Relaxed structures from a DFT study of Al in place of Hf at the 180° domain wall on (100) in polar orthorhombic (Pca21) HfO2

They can include metastable forms and reference structures, such as a clean host or a free molecule. Learned potentials proposed many of the starting structures, and made any amorphous part.

The defect with the wall at one place (AlHf63O128, charge -1), relaxed in r2SCAN+rVV10:
192
Lattice="5.0433 5.0175 0 -5.0433 5.0175 0 0.0001 -0.3324 41.897" pbc="T T T"
O -1.275 3.881 0.121
O 3.768 3.881 0.121
O -3.838 6.072 0.498
O 1.205 6.072 0.498
Hf -0.196 2.419 1.143
Hf -0.196 7.436 1.143
Hf -2.679 4.741 1.476
Hf 2.364 4.741 1.476
O -1.022 5.836 2.098
O 4.021 5.836 2.098
O 1.081 3.393 2.498
O 1.081 8.411 2.498
O -1.444 3.415 2.733
O -1.444 8.433 2.733
O -3.466 5.779 3.202
O 1.577 5.778 3.202
Hf -0.199 4.787 3.768
Hf -0.199 9.804 3.768
Hf 2.334 2.422 4.102
Hf 2.334 7.439 4.102
O -0.906 1.446 4.658
O -0.906 6.464 4.658
O 1.076 3.804 5.135
O 1.076 8.821 5.135
O -1.449 3.809 5.337
O 3.594 3.809 5.337
O -3.419 6.47 5.848
O 1.625 6.47 5.848
Hf -0.189 2.457 6.394
Hf -0.189 7.474 6.394
Hf -2.704 4.786 6.729
Hf 2.339 4.786 6.729
O -0.885 5.776 7.249
O 4.158 5.775 7.249
O 1.079 3.428 7.77
O 1.079 8.445 7.77
O -1.442 3.427 7.951
O -1.442 8.445 7.951
O -3.399 5.784 8.473
O 1.644 5.784 8.473
Hf -0.185 4.803 9.015
Hf 4.858 4.803 9.015
Hf 2.339 2.465 9.355
Hf 2.339 7.482 9.355
O -0.872 1.491 9.859
O -0.872 6.509 9.859
O 1.082 3.844 10.391
O 1.082 8.862 10.391
O -1.442 3.842 10.565
O 3.601 3.841 10.566
O -3.397 6.511 11.093
O 1.646 6.511 11.093
Hf -0.18 2.486 11.637
Hf -0.18 7.503 11.638
Hf -2.699 4.816 11.977
Hf 2.344 4.817 11.978
O -0.871 0.783 12.473
O -0.871 5.8 12.473
O 1.084 3.451 13.01
O 1.084 8.469 13.01
O -1.436 3.457 13.184
O -1.436 8.477 13.187
O -3.392 5.81 13.706
O 1.653 5.811 13.706
Hf -0.178 4.828 14.261
Hf 4.865 4.831 14.26
Hf 2.344 2.49 14.601
Hf 2.346 7.51 14.6
O -0.872 1.514 15.097
O -0.867 6.536 15.09
O -3.954 3.874 15.624
O 1.092 3.875 15.621
O -1.435 3.867 15.807
O 3.611 3.862 15.811
O 1.644 1.515 16.318
O 1.641 6.535 16.317
Hf -0.173 2.517 16.895
Hf -0.17 7.534 16.882
Hf -2.701 4.845 17.224
Hf 2.355 4.847 17.22
O -0.873 0.825 17.73
O -0.89 5.846 17.712
O 1.097 3.484 18.231
O 1.081 8.503 18.238
O -1.434 3.493 18.444
O 3.615 3.517 18.461
O -3.404 5.854 18.926
O 1.618 5.861 18.896
Hf -0.172 4.888 19.497
Hf 4.878 4.865 19.544
Hf 2.303 7.519 19.844
Hf 2.384 2.507 19.861
O -0.892 6.558 20.348
O -1 1.487 20.389
O -3.955 3.857 20.843
O 1.119 3.894 20.818
O -1.429 3.932 21.055
O 3.675 3.829 21.172
O 1.439 1.451 21.439
O 1.439 6.493 21.491
Al -0.086 7.498 21.935
Hf -0.174 2.599 22.074
Hf -2.753 4.901 22.419
Hf 2.35 4.889 22.419
O -1.273 6.47 22.973
O -1.322 1.319 23.079
O 1.052 8.445 23.349
O 1.169 3.436 23.418
O -1.344 3.797 23.679
O 3.597 3.927 23.845
O -3.678 5.884 24.041
O 1.357 5.869 24.086
Hf -2.307 7.311 24.631
Hf -2.395 2.282 24.675
Hf 0.13 4.605 25.013
Hf 0.101 9.628 24.976
O -1.472 5.752 25.661
O 3.575 5.811 25.718
O 1.428 3.277 26.04
O 1.418 8.306 26.029
O -1.1 3.327 26.297
O -1.084 8.336 26.31
O -4.095 5.668 26.754
O 0.943 5.67 26.76
Hf -2.344 4.693 27.286
Hf 2.704 4.68 27.288
Hf 0.165 2.3 27.605
Hf 0.175 7.328 27.624
O -1.616 6.345 28.225
O 3.421 6.339 28.245
O -3.611 3.686 28.679
O 1.429 3.685 28.68
O -1.09 3.701 28.899
O -1.089 8.717 28.904
O 0.89 1.339 29.403
O 0.887 6.361 29.412
Hf -2.345 2.345 29.917
Hf -2.35 7.361 29.915
Hf -4.872 4.676 30.248
Hf 0.171 4.671 30.244
O -1.64 5.675 30.817
O 3.408 5.677 30.825
O 1.432 3.325 31.322
O 1.431 8.345 31.323
O -1.091 3.318 31.515
O -1.092 8.335 31.516
O 0.875 0.661 32.035
O 0.873 5.675 32.036
Hf -2.345 4.701 32.536
Hf 2.697 4.7 32.538
Hf 0.178 2.359 32.876
Hf 0.178 7.375 32.874
O -1.645 1.374 33.435
O -1.645 6.392 33.433
O -3.609 3.731 33.944
O 1.434 3.73 33.945
O -1.087 3.735 34.134
O 3.956 3.735 34.134
O 0.882 1.384 34.652
O 0.882 6.402 34.652
Hf -2.345 2.374 35.163
Hf -2.345 7.392 35.163
Hf -4.861 4.705 35.497
Hf 0.183 4.705 35.497
O -1.628 5.712 36.057
O 3.415 5.712 36.057
O -3.6 3.355 36.562
O 1.444 3.355 36.562
O -1.082 3.358 36.767
O -1.082 8.375 36.768
O 0.901 0.698 37.245
O 0.901 5.716 37.245
Hf -2.34 4.741 37.791
Hf 2.704 4.741 37.791
Hf 0.193 2.376 38.124
Hf 0.194 7.394 38.124
O -1.581 1.382 38.703
O -1.581 6.4 38.703
O -3.605 3.746 39.168
O 1.438 3.746 39.168
O -1.087 3.77 39.403
O 3.956 3.77 39.403
O 1.016 1.327 39.806
O 1.016 6.344 39.806
Hf -2.368 2.42 40.416
Hf 2.675 2.42 40.416
Hf -4.853 4.743 40.75
Hf 0.191 4.742 40.75
O -1.211 1.089 41.406
O -1.211 6.106 41.406
O 1.269 3.281 41.78
O 1.269 8.298 41.78

The defect with the wall at one place (AlHf63O128, charge -1), relaxed in r2SCAN+rVV10:
192
Lattice="5.0433 5.0175 0 -5.0433 5.0175 0 0.0001 -0.3324 41.897" pbc="T T T"
O -1.279 3.873 0.119
O 3.764 3.873 0.119
O -3.84 6.057 0.506
O 1.204 6.057 0.506
Hf -0.213 2.389 1.14
Hf -0.213 7.407 1.14
Hf -2.692 4.704 1.479
Hf 2.351 4.704 1.48
O -1.025 5.792 2.098
O 4.018 5.792 2.098
O 1.077 3.336 2.498
O 1.077 8.353 2.498
O -1.454 3.364 2.728
O -1.454 8.381 2.728
O -3.473 5.713 3.208
O 1.57 5.713 3.208
Hf -0.199 4.713 3.768
Hf -0.199 9.73 3.768
Hf 2.336 2.35 4.102
Hf 2.336 7.368 4.102
O -0.909 1.365 4.657
O -0.909 6.383 4.657
O 1.074 3.715 5.135
O 1.074 8.733 5.135
O -1.445 3.72 5.336
O 3.598 3.72 5.336
O -3.411 6.375 5.847
O 1.632 6.375 5.847
Hf -0.188 2.349 6.394
Hf -0.188 7.367 6.394
Hf -2.702 4.684 6.728
Hf 2.341 4.684 6.728
O -0.875 5.66 7.249
O 4.169 5.659 7.249
O 1.089 3.306 7.767
O 1.089 8.323 7.767
O -1.437 3.306 7.948
O -1.437 8.323 7.948
O -3.394 5.655 8.474
O 1.649 5.655 8.474
Hf -0.173 4.66 9.014
Hf -0.173 9.677 9.014
Hf 2.353 2.328 9.355
Hf 2.353 7.345 9.354
O -0.863 1.344 9.857
O -0.862 6.361 9.857
O 1.094 3.69 10.391
O 1.094 8.707 10.391
O -1.425 3.686 10.563
O 3.618 3.686 10.564
O -3.376 6.349 11.092
O 1.667 6.349 11.092
Hf -0.166 2.311 11.635
Hf -0.166 7.328 11.637
Hf -2.684 4.647 11.976
Hf 2.36 4.648 11.977
O -0.848 5.618 12.473
O 4.196 5.618 12.472
O 1.106 3.262 13.007
O 1.106 8.281 13.007
O -1.419 3.268 13.18
O -1.419 8.287 13.182
O -3.373 5.614 13.709
O 1.672 5.615 13.709
Hf -0.153 4.617 14.26
Hf -0.153 9.638 14.259
Hf 2.371 2.287 14.599
Hf 2.373 7.307 14.6
O -0.844 1.304 15.09
O -0.842 6.321 15.087
O 1.115 3.653 15.623
O 1.113 8.671 15.624
O -1.405 3.647 15.804
O 3.639 3.64 15.805
O -3.359 6.308 16.321
O 1.679 6.306 16.32
Hf -0.145 2.272 16.89
Hf -0.146 7.29 16.876
Hf -2.671 4.614 17.225
Hf 2.383 4.608 17.22
O -0.846 5.595 17.717
O 4.218 5.58 17.712
O 1.132 3.223 18.234
O 1.119 8.243 18.232
O -1.402 3.233 18.423
O -1.396 8.264 18.445
O -3.352 5.581 18.948
O 1.664 5.585 18.914
Hf -0.134 4.59 19.495
Hf -0.129 9.581 19.532
Hf 2.355 7.26 19.828
Hf -2.603 7.257 19.874
O -0.91 1.219 20.336
O -0.797 6.28 20.364
O 1.146 3.611 20.832
O 1.138 8.616 20.832
O -1.396 3.618 21.043
O -1.337 8.529 21.161
O -3.467 6.243 21.501
O 1.617 6.256 21.525
Al -0.015 7.103 21.968
Hf -0.184 2.23 22.071
Hf -2.744 4.58 22.409
Hf 2.367 4.553 22.418
O -0.92 5.75 22.953
O 4.076 5.662 23.006
O 0.917 8.172 23.345
O 1.005 3.213 23.435
O -1.518 3.289 23.664
O 3.44 3.37 23.829
O -3.543 5.602 24.065
O 1.517 5.613 24.084
Hf -0.191 4.642 24.626
Hf -0.196 9.556 24.682
Hf 2.284 2.232 25.007
Hf 2.289 7.24 24.973
O -1.352 5.901 25.706
O 3.695 5.893 25.693
O -3.834 3.668 26.029
O 1.195 3.688 26.045
O -1.298 3.424 26.279
O -1.288 8.438 26.346
O 1.262 1.211 26.675
O 1.264 6.243 26.651
Hf -2.377 4.868 27.284
Hf 2.657 4.879 27.287
Hf 0.096 2.555 27.598
Hf 0.103 7.561 27.624
O -1.548 1.445 28.277
O -1.538 6.449 28.288
O -3.652 3.881 28.661
O 1.39 3.881 28.664
O -1.127 3.865 28.906
O 3.914 3.863 28.927
O 0.896 1.501 29.378
O 0.907 6.511 29.378
Hf -2.366 2.485 29.912
Hf 2.669 2.483 29.912
Hf -4.897 4.855 30.244
Hf 0.146 4.851 30.243
O -1.649 5.836 30.843
O 3.394 5.839 30.843
O -3.638 3.475 31.304
O 1.404 3.476 31.306
O -1.112 3.463 31.516
O -1.114 8.481 31.523
O 0.867 0.803 32.026
O 0.865 5.82 32.024
Hf -2.369 4.82 32.539
Hf 2.674 4.82 32.54
Hf 0.152 2.487 32.872
Hf 0.152 7.505 32.871
O -1.653 1.484 33.438
O -1.654 6.5 33.439
O -3.628 3.834 33.94
O 1.415 3.834 33.94
O -1.11 3.84 34.137
O 3.933 3.839 34.14
O 0.864 1.481 34.647
O 0.865 6.497 34.646
Hf -2.36 2.459 35.164
Hf 2.684 2.458 35.165
Hf -4.875 4.797 35.497
Hf 0.169 4.797 35.497
O -1.645 5.792 36.06
O 3.398 5.792 36.06
O -3.617 3.429 36.559
O 1.426 3.429 36.56
O -1.093 3.43 36.768
O -1.093 8.448 36.769
O 0.894 0.765 37.243
O 0.894 5.782 37.243
Hf -2.354 4.796 37.791
Hf 2.689 4.796 37.791
Hf 0.181 2.433 38.124
Hf 0.18 7.451 38.124
O -1.586 1.43 38.697
O -1.586 6.448 38.697
O -3.607 3.779 39.171
O 1.436 3.779 39.171
O -1.095 3.81 39.404
O 3.948 3.81 39.404
O 1.008 1.352 39.805
O 1.008 6.37 39.805
Hf -2.368 2.44 40.414
Hf 2.675 2.44 40.414
Hf -4.848 4.755 40.752
Hf 0.195 4.755 40.752
O -1.222 1.087 41.397
O -1.222 6.104 41.397
O 1.26 3.272 41.782
O 1.26 8.29 41.782

The defect with the wall at one place (AlHf63O128, charge -1), relaxed in r2SCAN+rVV10:
192
Lattice="5.0433 5.0175 0 -5.0433 5.0175 0 0.0001 -0.3324 41.897" pbc="T T T"
O -1.282 3.884 0.123
O 3.761 3.883 0.123
O -3.842 6.077 0.496
O 1.201 6.077 0.496
Hf -0.198 2.425 1.145
Hf -0.198 7.442 1.145
Hf -2.681 4.749 1.476
Hf 2.362 4.749 1.476
O -1.022 5.841 2.1
O 4.021 5.842 2.1
O 1.083 3.4 2.498
O 1.083 8.417 2.498
O -1.442 3.422 2.732
O -1.442 8.439 2.732
O -3.465 5.786 3.201
O 1.579 5.787 3.201
Hf -0.195 4.792 3.768
Hf -0.195 9.81 3.768
Hf 2.34 2.428 4.101
Hf 2.34 7.445 4.101
O -0.899 1.453 4.658
O -0.899 6.471 4.658
O 1.085 3.811 5.133
O 1.084 8.828 5.133
O -1.441 3.816 5.335
O 3.602 3.816 5.335
O -3.41 6.477 5.847
O 1.634 6.477 5.847
Hf -0.178 2.465 6.393
Hf -0.178 7.482 6.393
Hf -2.692 4.794 6.727
Hf 2.351 4.794 6.727
O -0.872 5.783 7.247
O 4.171 5.782 7.247
O 1.093 3.435 7.767
O 1.093 8.453 7.767
O -1.427 3.435 7.947
O -1.427 8.453 7.948
O -3.383 5.792 8.472
O 1.66 5.792 8.472
Hf -0.169 4.811 9.012
Hf 4.874 4.811 9.012
Hf 2.357 2.473 9.352
Hf 2.357 7.49 9.351
O -0.853 1.501 9.856
O -0.852 6.518 9.856
O -3.941 3.853 10.387
O 1.102 3.854 10.387
O -1.422 3.851 10.559
O 3.621 3.85 10.56
O -3.374 6.52 11.091
O 1.669 6.521 11.091
Hf -0.158 2.496 11.632
Hf -0.158 7.513 11.634
Hf -2.675 4.826 11.973
Hf 2.368 4.826 11.974
O -0.843 0.79 12.467
O -0.845 5.808 12.468
O 1.109 3.46 13.006
O 1.109 8.478 13.006
O -1.41 3.466 13.175
O -1.41 8.485 13.178
O -3.361 5.819 13.705
O 1.684 5.819 13.704
Hf -0.15 4.837 14.255
Hf 4.893 4.84 14.254
Hf 2.374 2.501 14.594
Hf 2.376 7.52 14.595
O -0.834 1.53 15.085
O -0.83 6.549 15.081
O -3.923 3.886 15.619
O 1.123 3.886 15.619
O -1.404 3.882 15.794
O 3.641 3.873 15.798
O -3.355 6.549 16.32
O 1.682 6.548 16.318
Hf -0.137 2.528 16.884
Hf -0.136 7.545 16.871
Hf -2.663 4.861 17.219
Hf 2.392 4.855 17.215
O -0.817 0.819 17.703
O -0.839 5.85 17.7
O 1.137 3.486 18.233
O 1.122 8.511 18.23
O -1.394 3.498 18.41
O 3.655 3.518 18.439
O 1.685 5.855 18.911
O -3.333 5.847 18.953
Hf -0.132 4.881 19.482
Hf 4.914 4.858 19.525
Hf -2.682 2.525 19.818
Hf 2.443 2.524 19.87
O -0.888 1.53 20.32
O -0.769 6.59 20.328
O -3.916 3.882 20.834
O 1.153 3.922 20.826
O -1.404 3.937 21.018
O 3.707 3.809 21.158
O 1.586 1.546 21.512
O 1.642 6.576 21.536
Al 0.009 7.456 21.933
Hf -0.174 2.587 22.064
Hf -2.742 4.895 22.399
Hf 2.389 4.873 22.413
O -0.878 6.089 22.902
O -0.916 0.965 22.954
O 1.022 3.561 23.432
O 0.935 8.529 23.352
O -1.499 3.646 23.644
O 3.457 3.749 23.848
O -3.433 5.91 24.118
O 1.593 5.938 24.126
Hf -0.222 5.067 24.604
Hf 4.819 4.972 24.689
Hf -2.787 2.615 24.964
Hf 2.271 2.613 25.013
O -1.015 1.623 25.583
O -1.009 6.638 25.622
O -4.016 3.961 26.036
O 1.021 3.994 26.041
O -1.504 4.016 26.283
O 3.57 4.001 26.38
O 1.414 1.549 26.697
O 1.451 6.585 26.685
Hf -0.229 2.678 27.266
Hf -0.203 7.666 27.315
Hf -2.767 4.984 27.609
Hf 2.27 4.986 27.616
O -1.371 1.339 28.303
O -1.379 6.348 28.307
O 1.194 3.526 28.666
O 1.204 8.549 28.666
O -1.3 3.802 28.912
O 3.746 3.787 28.951
O -3.779 5.98 29.303
O 1.252 5.996 29.293
Hf -2.376 2.33 29.907
Hf -2.387 7.343 29.92
Hf 0.105 4.651 30.243
Hf 0.104 9.669 30.25
O -1.538 5.761 30.904
O 3.499 5.764 30.902
O 1.39 3.316 31.291
O 1.392 8.33 31.289
O -1.126 3.333 31.531
O -1.129 8.354 31.55
O 0.905 0.681 32.005
O 0.903 5.697 32
Hf -2.368 4.71 32.539
Hf 2.674 4.713 32.543
Hf 0.147 2.342 32.872
Hf 0.147 7.358 32.872
O -1.644 6.37 33.469
O 3.4 6.373 33.468
O -3.637 3.718 33.926
O 1.406 3.718 33.927
O -1.113 3.727 34.145
O 3.93 3.726 34.151
O 0.873 1.37 34.641
O 0.876 6.386 34.64
Hf -2.368 2.373 35.171
Hf -2.368 7.389 35.171
Hf -4.886 4.703 35.497
Hf 0.157 4.703 35.497
O -1.638 5.717 36.071
O 3.404 5.718 36.071
O -3.625 3.359 36.558
O 1.419 3.36 36.558
O -1.106 3.358 36.776
O -1.106 8.377 36.779
O 0.888 0.704 37.242
O 0.887 5.721 37.242
Hf -2.359 4.744 37.796
Hf 2.684 4.744 37.796
Hf 0.175 2.376 38.126
Hf 0.175 7.394 38.126
O -1.593 1.379 38.711
O -1.593 6.397 38.711
O -3.622 3.743 39.168
O 1.421 3.743 39.168
O -1.103 3.77 39.409
O 3.94 3.77 39.41
O 1.004 1.325 39.806
O 1.005 6.343 39.806
Hf -2.381 2.419 40.421
Hf 2.662 2.419 40.421
Hf -4.865 4.744 40.751
Hf 0.178 4.744 40.751
O -1.22 1.092 41.412
O -1.22 6.109 41.412
O 1.261 3.286 41.781
O 1.261 8.303 41.781
